Relaxed structures from a DFT study of an O vacancy near the interface of amorphous HfO2 on amorphous InGa3Zn2O8

They can include metastable forms and reference structures, such as a clean host or a free molecule. Learned potentials proposed many of the starting structures, and made any amorphous part.

A reaction's end (Ga30H2Hf40In10O159Zn20), relaxed in r2SCAN:
261
Lattice="11 0 0 0 11 0 0 0 25.96" pbc="T T T"
O 6.386 8.35 0.029
Ga 0.878 4.855 0.19
O 0.622 1.306 0.343
H 4.503 0.55 0.36
Ga 1.838 9.398 0.537
H 3.792 0.741 0.552
O 4.36 6.051 0.736
O 0.745 7.941 0.678
O 3.718 9.111 0.727
O 10.321 5.859 0.966
In 9.727 2.458 1.095
Zn 4.862 2.59 1.276
O 7.7 10.004 1.357
Zn 7.301 0.899 1.7
O 1.847 5.402 1.723
O 7.155 5.795 1.837
Zn 7.109 7.953 1.814
In 9.767 9.885 1.846
O 1.04 10.345 1.933
Ga 1.359 1.256 2.131
O 3.191 1.948 2.111
Ga 0.671 6.801 2.243
O 6.478 2.567 2.297
O 0.577 2.981 2.335
O 9.061 7.801 2.257
Ga 4.441 9.567 2.394
Ga 8.975 5.738 2.499
O 9.329 0.937 2.553
Zn 2.502 3.724 2.722
O 9.118 3.839 2.661
In 3.57 6.492 2.667
O 5.641 10.995 2.775
Zn 6.139 4.445 2.932
O 1.972 7.936 2.953
O 5.221 7.95 2.974
O 4.223 4.594 3.407
O 10.692 5.94 3.577
O 3.312 10.24 3.632
Zn 4.094 1.062 3.746
Ga 10.963 4.054 3.787
Ga 1.506 9.643 3.777
Zn 8.086 2.718 3.946
O 10.406 9.623 3.937
O 1.188 0.769 4.077
Ga 6.767 10.701 4.238
O 8.249 6.13 4.293
In 9.247 7.94 4.51
O 1.701 3.958 4.573
O 7.251 8.962 4.575
In 10.12 0.706 4.654
O 6.673 3.736 4.83
Ga 5.715 7.933 4.778
O 3.166 6.458 4.909
O 7.999 0.888 5.035
O 10.044 2.991 5.046
O 3.756 2.271 5.174
Ga 3.296 4.631 5.246
O 5.632 0.165 5.646
Ga 7.344 5.253 5.587
O 1.566 9.082 5.565
O 5.923 6.402 5.69
In 1.978 1.45 5.966
Zn 5.292 2.962 6.101
Ga 2.685 7.75 6.066
O 4.512 8.527 6.217
O 9.714 7.991 6.527
O 10.946 0.387 6.634
Ga 10.519 3.501 6.789
Zn 0.089 9.333 6.793
Ga 7.135 0.619 6.851
O 4.178 4.453 6.89
Ga 4.611 10.254 6.9
O 10.604 5.283 7.156
O 3.003 0.033 7.296
O 1.215 2.895 7.251
O 8.004 5.146 7.291
Zn 5.603 7.125 7.413
O 6.429 2.22 7.463
Ga 9.18 6.614 7.633
O 9.367 2.471 7.794
O 2.05 7.383 7.751
O 8.462 10.683 7.786
O 5.987 10.465 8.133
Ga 9.95 0.734 8.238
O 7.393 7.571 8.223
Zn 0.954 5.833 8.316
In 7.753 3.52 8.664
O 0.453 9.776 8.709
Ga 4.22 4.594 8.806
Ga 7.522 9.346 8.818
O 4.555 6.591 8.916
Ga 2.24 10.336 8.851
Zn 1.733 2.624 9.019
Zn 5.432 1.531 9.088
O 3.781 2.795 9.167
O 10.232 6.861 9.256
Ga 2.873 7.364 9.46
O 3.55 9.167 9.472
O 6.048 4.547 9.585
O 2.38 5.414 9.629
O 1.953 0.755 9.953
Ga 10.757 8.662 10.043
O 9.889 0.964 10.116
O 7.139 1.984 10.056
In 6.355 6.595 10.155
O 8.964 9.269 10.151
O 6.41 8.876 10.392
O 8.851 4.133 10.502
O 4.828 0.599 10.647
O 1.413 7.849 10.633
Ga 9.55 5.849 10.711
O 1.111 3.098 10.766
Ga 4.817 9.799 10.75
Ga 8.258 0.883 11.021
Zn 0.499 0.423 11.148
In 3.349 1.941 11.183
O 8.132 6.842 11.201
Ga 1.841 4.749 11.419
Zn 7.167 3.448 11.506
O 3.55 3.982 11.689
O 10.989 5.308 11.703
Ga 7.931 8.783 11.68
O 5.108 6.671 11.845
O 0.105 9.59 11.882
In 10.23 3.1 11.992
O 7.642 10.642 12.229
O 4.486 9.302 12.443
O 8.286 2.069 12.508
Ga 4.726 5.055 12.508
Ga 1.152 8.032 12.515
O 10.984 1.283 12.841
O 2.844 0.931 12.93
O 2.121 6.32 12.854
O 6.223 4.105 12.972
Zn 5.699 7.989 13.222
O 1.316 3.724 13.331
O 10.593 7.393 13.412
O 7.589 8.226 13.385
Zn 10.357 10.401 13.468
Zn 3.445 10.207 13.67
O 9.721 4.158 13.812
Hf 0.247 5.5 13.865
Hf 7.402 0.802 14.085
Hf 1.571 1.947 14.086
O 2.096 8.62 14.093
O 4.291 5.24 14.361
Zn 8.924 7.453 14.539
O 5.716 2.013 14.709
Hf 3.158 6.903 14.717
O 8.909 10.676 14.742
Hf 5.722 4.008 15.026
O 4.899 7.931 14.986
O 0.499 10.774 15.067
O 8.457 2.134 15.345
O 6.097 10.609 15.279
O 1.645 5.645 15.382
O 3.036 2.451 15.5
O 7.306 5.067 15.575
O 10.052 5.953 15.605
O 3.279 10.585 15.552
O 0.411 2.18 15.755
Hf 9.107 4.094 15.793
Hf 9.931 0.851 16.108
Hf 4.587 0.991 16.12
Hf 1.54 9.453 16.149
O 7.926 7.883 16.16
Hf 6.145 8.866 16.424
O 2.664 7.66 16.608
O 10.959 8.114 16.707
O 5.396 3.946 17.024
Hf 1.81 3.001 17.143
O 10.928 4.115 17.053
Hf 0.655 6.211 17.076
O 10.078 10.392 17.518
O 5.939 1.219 17.626
O 5.443 7.193 17.555
O 8.407 4.277 17.713
Hf 9.105 8.5 17.743
Hf 6.818 5.638 17.785
O 9.491 1.836 17.898
O 3.476 1.885 17.895
O 4.915 9.727 17.928
O 7.46 9.699 17.913
O 2.119 10.1 17.893
O 2.158 4.835 18.026
Hf 3.65 8.097 18.414
O 1.02 1.801 18.562
O 8.202 6.851 18.685
Hf 5.257 2.855 18.797
Hf 10.013 3.652 18.891
O 10.71 5.772 18.898
O 1.616 7.518 18.978
Hf 6.369 10.939 19.218
Hf 10.023 0.423 19.27
Hf 2.631 0.515 19.311
O 6.022 4.803 19.41
O 10.094 8.447 19.552
O 3.812 6.512 19.7
O 6.873 2.114 19.836
Hf 1.744 5.634 19.921
O 4.593 0.944 19.993
O 3.212 9.423 20.07
O 8.311 10.816 20.134
O 0.74 10.796 20.171
O 0.679 3.922 20.322
O 8.803 4.522 20.263
O 4.15 3.46 20.424
Hf 9.425 6.498 20.437
O 9.802 2.094 20.494
Hf 0.935 8.779 20.492
O 6.104 9.735 20.942
O 2.319 1.633 21.124
Hf 4.731 5.339 21.152
Hf 7.609 3.246 21.321
O 0.371 6.802 21.259
O 8.025 7.683 21.331
Hf 0.515 2.325 21.535
O 2.627 5.596 21.742
Hf 4.342 8.979 21.796
Hf 8.07 9.623 21.818
O 10.212 9.516 21.923
Hf 4.172 2.039 21.965
O 6.617 4.884 21.997
O 5.307 7.161 22.008
O 2.236 8.451 22.136
O 4.14 10.944 22.434
O 9.115 5.707 22.464
O 6.178 2.106 22.57
O 4.226 4.001 22.899
O 8.626 2.849 23.03
Hf 7.242 6.66 22.972
O 0.414 3.497 23.136
Hf 1.587 6.776 23.065
O 0.392 0.946 23.223
O 7.234 8.681 23.54
O 8.612 10.769 23.513
Hf 10.614 10.17 23.735
O 3.137 1.72 23.944
Hf 9.599 4.438 23.95
O 0.242 8.21 23.929
O 4.297 8.913 23.901
O 3.108 6.446 24.358
Hf 3.869 10.826 24.37
Hf 7.056 2.247 24.46
O 0.302 5.801 24.52
O 5.794 5.999 24.511
Hf 1.247 2.196 24.642
Hf 4.099 4.602 24.735
O 8.506 6.431 24.767
O 5.901 0.263 24.869
O 1.919 10.317 24.912
O 8.011 3.894 25.197
Hf 7.491 9.981 25.19
O 2.33 3.846 25.433
Hf 10.18 7.375 25.427
Hf 4.664 7.547 25.389
O 5.392 3.144 25.462
O 10.67 3.506 25.54
O 9.604 9.418 25.544
O 8.18 1.228 25.835
Zn 7.107 5.441 25.926

A reaction's end (Ga30H2Hf40In10O159Zn20), relaxed in r2SCAN:
261
Lattice="11 0 0 0 11 0 0 0 25.96" pbc="T T T"
H 3.727 1.09 0.109
Ga 0.896 4.844 0.152
O 0.64 1.339 0.432
Ga 1.812 9.355 0.57
O 4.52 5.702 0.693
O 3.298 8.256 0.8
Zn 4.723 2.049 0.896
O 10.303 5.868 0.92
O 0.329 8.242 0.928
H 4.695 10.328 0.89
In 9.787 2.415 1.107
O 7.684 9.933 1.316
Zn 7.304 0.834 1.717
O 1.814 5.509 1.655
O 7.184 5.823 1.671
Zn 7.065 7.913 1.76
In 9.781 9.754 1.842
Zn 5.668 4.599 2.008
O 1.204 10.393 2.001
O 6.17 2.632 2.065
Ga 1.45 1.294 2.176
O 3.196 2.016 2.298
Ga 0.5 6.788 2.259
Ga 4.67 9.747 2.313
O 0.616 3.027 2.432
In 3.46 6.743 2.402
O 8.966 7.732 2.37
O 9.358 0.818 2.473
O 8.897 3.714 2.524
Ga 8.888 5.609 2.521
Zn 2.629 3.839 2.743
O 5.245 8.011 2.883
O 5.866 0.115 3.095
O 1.734 7.838 3.143
O 4.241 4.918 3.375
Zn 7.482 2.941 3.539
O 10.585 5.798 3.545
O 3.455 10.125 3.631
Zn 4.124 1.034 3.769
Ga 1.578 9.643 3.756
Ga 0.176 4.082 3.919
O 10.3 9.6 3.977
O 1.196 0.729 4.118
O 8.17 5.995 4.297
In 10.108 0.772 4.509
In 9.04 7.913 4.509
O 1.906 4.316 4.594
Ga 6.807 10.614 4.573
O 7.072 8.829 4.739
Ga 5.415 7.816 4.757
O 3.499 6.916 4.904
O 8.083 0.903 5.025
O 10.251 2.96 5.044
O 6.611 3.502 5.099
Ga 3.494 5.062 5.182
O 3.691 1.97 5.33
Ga 7.223 5.137 5.566
O 1.619 9.278 5.612
O 5.893 6.371 5.753
O 5.892 0.223 6.047
In 1.918 1.212 6.056
Zn 5.073 2.887 6.22
Ga 2.774 8.014 6.176
O 4.593 8.655 6.411
O 9.734 7.874 6.467
O 10.829 0.302 6.582
Zn 0.006 9.297 6.687
Ga 7.489 1.101 6.819
Ga 10.452 3.375 6.817
O 4.082 4.521 6.865
Ga 4.759 10.35 7.163
O 1.068 2.64 7.328
O 10.542 5.125 7.312
O 7.948 5.159 7.286
Zn 5.681 7.191 7.446
O 3.041 10.972 7.417
O 6.331 2.319 7.603
O 9.107 2.288 7.597
Ga 9.129 6.588 7.636
O 2.043 7.408 7.747
O 8.324 10.73 7.836
Ga 9.951 0.593 8.237
Zn 0.94 5.853 8.298
O 7.421 7.617 8.259
In 7.714 3.587 8.696
O 0.392 9.795 8.677
O 5.783 10.379 8.678
Ga 4.214 4.644 8.801
O 4.559 6.624 8.914
Ga 7.462 9.389 8.893
Ga 2.199 10.301 8.919
Zn 1.778 2.639 9.033
Zn 5.473 1.527 9.205
O 3.78 2.845 9.162
O 10.21 6.88 9.225
Ga 2.865 7.363 9.483
O 6.026 4.592 9.621
O 2.377 5.439 9.621
O 3.47 9.151 9.598
O 1.956 0.752 9.975
Ga 10.728 8.667 10.033
O 9.927 0.984 10.065
O 7.199 2.014 10.09
In 6.335 6.615 10.221
O 8.959 9.298 10.162
O 8.881 4.141 10.455
O 6.442 8.8 10.516
O 1.345 7.819 10.621
Ga 9.567 5.855 10.692
Ga 4.888 9.881 10.675
O 4.856 0.707 10.819
O 1.136 3.117 10.769
Ga 8.322 0.901 11.03
Zn 0.511 0.428 11.165
In 3.309 1.976 11.225
O 8.158 6.828 11.219
Ga 1.846 4.775 11.43
Zn 7.199 3.443 11.533
O 3.546 4.002 11.706
O 10.988 5.309 11.695
Ga 7.968 8.771 11.72
O 5.054 6.683 11.873
O 0.096 9.592 11.88
In 10.254 3.133 12.018
O 7.716 10.648 12.229
O 4.528 9.375 12.393
O 8.319 2.087 12.513
Ga 4.726 5.059 12.534
Ga 1.134 8.027 12.511
O 10.931 1.276 12.816
O 2.117 6.308 12.839
O 2.753 0.9 12.914
O 6.255 4.149 12.958
Zn 5.684 8.053 13.195
O 1.274 3.699 13.326
O 10.583 7.386 13.409
O 7.589 8.214 13.413
Zn 10.344 10.396 13.471
Zn 3.449 10.208 13.63
O 9.698 4.19 13.811
Hf 0.25 5.502 13.876
Hf 7.397 0.796 14.083
Hf 1.51 1.907 14.1
O 2.098 8.609 14.071
O 4.315 5.228 14.386
Zn 8.905 7.386 14.551
O 5.697 2.021 14.676
Hf 3.176 6.902 14.714
O 8.911 10.667 14.747
Hf 5.787 4.016 15.018
O 4.907 7.935 14.97
O 0.54 10.841 15.052
O 8.421 2.126 15.344
O 6.105 10.61 15.251
O 1.662 5.64 15.377
O 2.971 2.395 15.485
O 3.296 10.555 15.527
O 7.372 5.058 15.579
O 10.081 5.935 15.622
O 0.299 2.267 15.718
Hf 9.171 4.048 15.823
Hf 9.917 0.854 16.108
Hf 4.582 0.985 16.093
Hf 1.552 9.462 16.136
O 7.93 7.839 16.176
Hf 6.161 8.862 16.409
O 2.679 7.661 16.596
O 10.979 8.112 16.685
O 5.412 3.962 16.993
Hf 1.808 3 17.131
O 10.964 4.134 17.091
Hf 0.691 6.217 17.084
O 5.47 7.203 17.546
O 10.128 10.386 17.492
O 5.949 1.227 17.574
O 8.446 4.281 17.723
Hf 9.13 8.499 17.729
Hf 6.868 5.653 17.765
O 9.496 1.838 17.885
O 3.493 1.886 17.863
O 4.935 9.736 17.897
O 7.494 9.717 17.862
O 2.137 10.071 17.886
O 2.193 4.822 18.014
Hf 3.676 8.095 18.413
O 1.035 1.761 18.509
O 8.244 6.856 18.685
Hf 5.275 2.87 18.756
Hf 10.05 3.65 18.916
O 10.756 5.772 18.922
O 1.643 7.512 18.97
Hf 10.051 0.412 19.248
Hf 6.39 10.956 19.171
Hf 2.67 0.505 19.283
O 6.071 4.799 19.378
O 10.131 8.456 19.531
O 3.827 6.481 19.651
O 6.904 2.123 19.773
O 4.627 0.949 19.949
Hf 1.778 5.613 19.913
O 3.245 9.429 20.071
O 8.327 10.819 20.097
O 0.756 10.793 20.181
O 0.731 3.887 20.33
O 8.862 4.535 20.283
O 4.151 3.478 20.359
Hf 9.455 6.517 20.448
O 9.866 2.075 20.457
Hf 0.973 8.776 20.476
O 6.101 9.742 20.875
O 2.361 1.598 21.07
Hf 4.756 5.345 21.129
Hf 7.609 3.25 21.276
O 0.399 6.821 21.27
O 8.028 7.69 21.305
Hf 0.569 2.263 21.53
O 2.653 5.623 21.727
Hf 4.358 9.04 21.847
Hf 8.022 9.639 21.779
Hf 4.212 2.052 21.924
O 6.654 4.915 21.941
O 10.177 9.469 21.926
O 5.279 7.189 21.99
O 2.276 8.473 22.132
O 6.233 2.131 22.503
O 9.148 5.742 22.497
O 4.252 10.985 22.471
O 4.271 4.008 22.811
O 8.732 2.796 22.905
Hf 7.226 6.678 22.944
O 0.517 3.443 23.129
Hf 1.628 6.799 23.053
O 0.4 0.91 23.257
O 7.115 8.724 23.451
O 8.549 10.808 23.466
Hf 10.535 10.17 23.704
O 3.132 1.78 23.795
Hf 9.714 4.351 23.824
O 0.377 8.281 24.017
O 4.281 8.97 24.002
O 3.107 6.353 24.348
Hf 7.158 2.218 24.395
O 5.785 5.972 24.421
O 0.318 5.813 24.485
Hf 3.959 10.964 24.457
Hf 1.311 2.135 24.686
Hf 4.158 4.502 24.702
O 8.44 6.697 24.744
O 6.01 0.321 24.84
O 8.074 3.975 24.985
O 2.071 10.41 25.064
Hf 7.443 9.899 25.152
O 5.511 3.109 25.295
Hf 4.588 7.481 25.322
Hf 10.183 7.37 25.378
O 9.513 9.416 25.437
O 10.704 3.491 25.517
O 2.363 3.802 25.452
Zn 7.196 5.495 25.76
O 8.219 1.335 25.915
O 6.285 8.324 25.95

A reaction's end (Ga30H2Hf40In10O159Zn20), relaxed in r2SCAN:
261
Lattice="11 0 0 0 11 0 0 0 25.96" pbc="T T T"
O 6.388 8.349 0.03
Ga 0.88 4.854 0.192
O 0.623 1.304 0.344
H 4.508 0.547 0.363
Ga 1.839 9.397 0.538
H 3.797 0.736 0.556
O 4.361 6.051 0.738
O 0.746 7.941 0.679
O 3.719 9.11 0.728
O 10.322 5.858 0.967
In 9.728 2.457 1.097
Zn 4.863 2.589 1.278
O 7.701 10.003 1.357
Zn 7.302 0.898 1.701
O 1.849 5.401 1.724
O 7.156 5.795 1.837
Zn 7.11 7.952 1.815
In 9.768 9.884 1.847
O 1.041 10.344 1.934
Ga 1.36 1.255 2.132
O 3.192 1.947 2.112
Ga 0.673 6.8 2.244
O 6.479 2.566 2.298
O 0.577 2.98 2.336
O 9.062 7.801 2.259
Ga 4.442 9.566 2.396
Ga 8.976 5.738 2.5
O 9.33 0.936 2.554
Zn 2.502 3.723 2.723
O 9.119 3.838 2.662
In 3.572 6.49 2.669
O 5.642 10.994 2.776
Zn 6.141 4.444 2.933
O 1.973 7.935 2.954
O 5.222 7.949 2.975
O 4.224 4.592 3.408
O 10.693 5.94 3.578
O 3.313 10.239 3.635
Zn 4.096 1.062 3.748
Ga 10.963 4.054 3.788
Ga 1.507 9.642 3.778
Zn 8.087 2.717 3.947
O 10.407 9.622 3.937
O 1.189 0.768 4.078
Ga 6.768 10.7 4.239
O 8.25 6.129 4.294
In 9.248 7.939 4.511
O 1.701 3.957 4.574
O 7.253 8.961 4.576
In 10.121 0.705 4.655
O 6.674 3.735 4.831
Ga 5.716 7.932 4.779
O 3.167 6.456 4.911
O 8 0.887 5.037
O 10.044 2.99 5.047
O 3.757 2.272 5.175
Ga 3.297 4.629 5.247
O 5.631 0.165 5.646
Ga 7.346 5.253 5.588
O 1.567 9.08 5.566
O 5.925 6.401 5.691
In 1.979 1.45 5.967
Zn 5.293 2.961 6.103
Ga 2.686 7.748 6.067
O 4.513 8.526 6.217
O 9.715 7.99 6.528
O 10.947 0.386 6.635
Ga 10.52 3.5 6.79
Zn 0.09 9.332 6.794
Ga 7.135 0.617 6.852
O 4.179 4.452 6.891
Ga 4.612 10.253 6.9
O 10.605 5.282 7.156
O 3.004 0.032 7.297
O 1.216 2.894 7.252
O 8.006 5.144 7.292
Zn 5.604 7.124 7.414
O 6.43 2.219 7.464
Ga 9.181 6.613 7.634
O 9.367 2.471 7.796
O 2.051 7.381 7.752
O 8.463 10.682 7.788
O 5.988 10.463 8.132
Ga 9.951 0.733 8.239
O 7.395 7.57 8.225
Zn 0.955 5.832 8.317
In 7.754 3.519 8.665
O 0.454 9.775 8.71
Ga 4.221 4.593 8.807
Ga 7.523 9.345 8.819
O 4.556 6.59 8.917
Ga 2.241 10.336 8.852
Zn 1.733 2.624 9.02
Zn 5.433 1.531 9.089
O 3.782 2.794 9.168
O 10.234 6.859 9.257
Ga 2.874 7.364 9.46
O 3.551 9.166 9.472
O 6.048 4.546 9.586
O 2.381 5.413 9.63
O 1.954 0.754 9.954
Ga 10.758 8.661 10.044
O 9.89 0.963 10.117
O 7.14 1.984 10.058
In 6.356 6.594 10.156
O 8.965 9.269 10.152
O 6.411 8.875 10.392
O 8.852 4.132 10.504
O 4.828 0.598 10.646
O 1.414 7.847 10.634
Ga 9.551 5.848 10.712
O 1.113 3.097 10.767
Ga 4.818 9.798 10.751
Ga 8.259 0.882 11.022
Zn 0.5 0.422 11.149
In 3.35 1.94 11.183
O 8.133 6.841 11.202
Ga 1.843 4.748 11.421
Zn 7.169 3.447 11.508
O 3.552 3.981 11.69
O 10.991 5.307 11.704
Ga 7.932 8.782 11.681
O 5.109 6.67 11.846
O 0.107 9.589 11.882
In 10.232 3.099 11.993
O 7.642 10.641 12.23
O 4.487 9.301 12.443
O 8.288 2.068 12.509
Ga 4.728 5.054 12.508
Ga 1.153 8.031 12.516
O 10.987 1.282 12.842
O 2.846 0.931 12.931
O 2.123 6.319 12.855
O 6.225 4.104 12.973
Zn 5.701 7.989 13.223
O 1.319 3.723 13.332
O 10.594 7.392 13.412
O 7.591 8.226 13.386
Zn 10.358 10.4 13.469
Zn 3.447 10.206 13.671
O 9.723 4.156 13.813
Hf 0.248 5.499 13.866
Hf 7.403 0.801 14.086
Hf 1.575 1.947 14.087
O 2.098 8.618 14.094
O 4.292 5.239 14.361
Zn 8.925 7.453 14.54
O 5.718 2.012 14.71
Hf 3.159 6.902 14.718
O 8.91 10.675 14.742
Hf 5.722 4.006 15.027
O 4.901 7.93 14.987
O 0.499 10.771 15.068
O 8.46 2.133 15.346
O 6.098 10.608 15.28
O 1.647 5.644 15.383
O 3.04 2.451 15.501
O 7.306 5.066 15.576
O 10.053 5.952 15.606
O 3.28 10.585 15.553
O 0.415 2.177 15.757
Hf 9.107 4.093 15.794
Hf 9.933 0.85 16.109
Hf 4.588 0.99 16.121
O 7.927 7.882 16.161
Hf 1.542 9.452 16.15
Hf 6.146 8.864 16.425
O 2.665 7.658 16.609
O 10.961 8.113 16.709
O 5.398 3.945 17.025
Hf 1.813 3 17.145
O 10.93 4.113 17.053
Hf 0.657 6.21 17.076
O 10.079 10.391 17.519
O 5.941 1.218 17.627
O 5.444 7.192 17.556
O 8.408 4.276 17.713
Hf 9.107 8.498 17.744
Hf 6.819 5.636 17.786
O 9.493 1.835 17.899
O 3.478 1.884 17.896
O 4.916 9.726 17.929
O 7.461 9.697 17.914
O 2.119 10.099 17.894
O 2.159 4.834 18.027
Hf 3.651 8.096 18.415
O 1.022 1.8 18.564
O 8.203 6.85 18.686
Hf 5.258 2.854 18.798
Hf 10.015 3.651 18.892
O 10.712 5.77 18.898
O 1.617 7.516 18.979
Hf 6.37 10.938 19.218
Hf 10.024 0.422 19.271
Hf 2.632 0.514 19.312
O 6.024 4.802 19.411
O 10.095 8.445 19.553
O 3.813 6.511 19.701
O 6.874 2.113 19.837
Hf 1.745 5.632 19.922
O 4.594 0.943 19.994
O 3.214 9.422 20.071
O 8.312 10.814 20.135
O 0.741 10.795 20.172
O 0.68 3.921 20.323
O 8.805 4.52 20.264
O 4.151 3.459 20.425
Hf 9.426 6.497 20.438
O 9.803 2.092 20.495
Hf 0.936 8.778 20.493
O 6.105 9.734 20.943
O 2.32 1.632 21.125
Hf 4.733 5.338 21.153
Hf 7.611 3.245 21.322
O 0.373 6.801 21.26
O 8.027 7.682 21.332
Hf 0.516 2.324 21.536
O 2.628 5.595 21.743
Hf 4.343 8.978 21.797
Hf 8.071 9.621 21.818
O 10.214 9.514 21.924
Hf 4.174 2.038 21.966
O 6.619 4.883 21.998
O 5.308 7.16 22.009
O 2.237 8.45 22.137
O 4.142 10.943 22.436
O 9.117 5.706 22.465
O 6.179 2.105 22.571
O 4.228 3.999 22.899
O 8.627 2.848 23.031
Hf 7.243 6.659 22.973
O 0.416 3.495 23.137
Hf 1.588 6.775 23.066
O 0.393 0.945 23.224
O 7.235 8.68 23.54
O 8.613 10.767 23.514
Hf 10.615 10.169 23.736
O 3.139 1.719 23.945
O 0.244 8.209 23.93
O 4.298 8.911 23.903
Hf 9.601 4.436 23.95
O 3.109 6.444 24.359
Hf 3.871 10.825 24.372
Hf 7.057 2.246 24.461
O 0.303 5.8 24.521
O 5.795 5.997 24.512
Hf 1.248 2.195 24.643
Hf 4.1 4.601 24.736
O 8.508 6.43 24.768
O 5.902 0.262 24.87
O 1.92 10.316 24.913
O 8.013 3.893 25.197
Hf 7.492 9.98 25.191
O 2.332 3.844 25.434
Hf 10.182 7.374 25.428
Hf 4.665 7.546 25.39
O 5.393 3.144 25.462
O 10.672 3.504 25.541
O 9.605 9.417 25.545
O 8.181 1.227 25.835
Zn 7.109 5.44 25.927
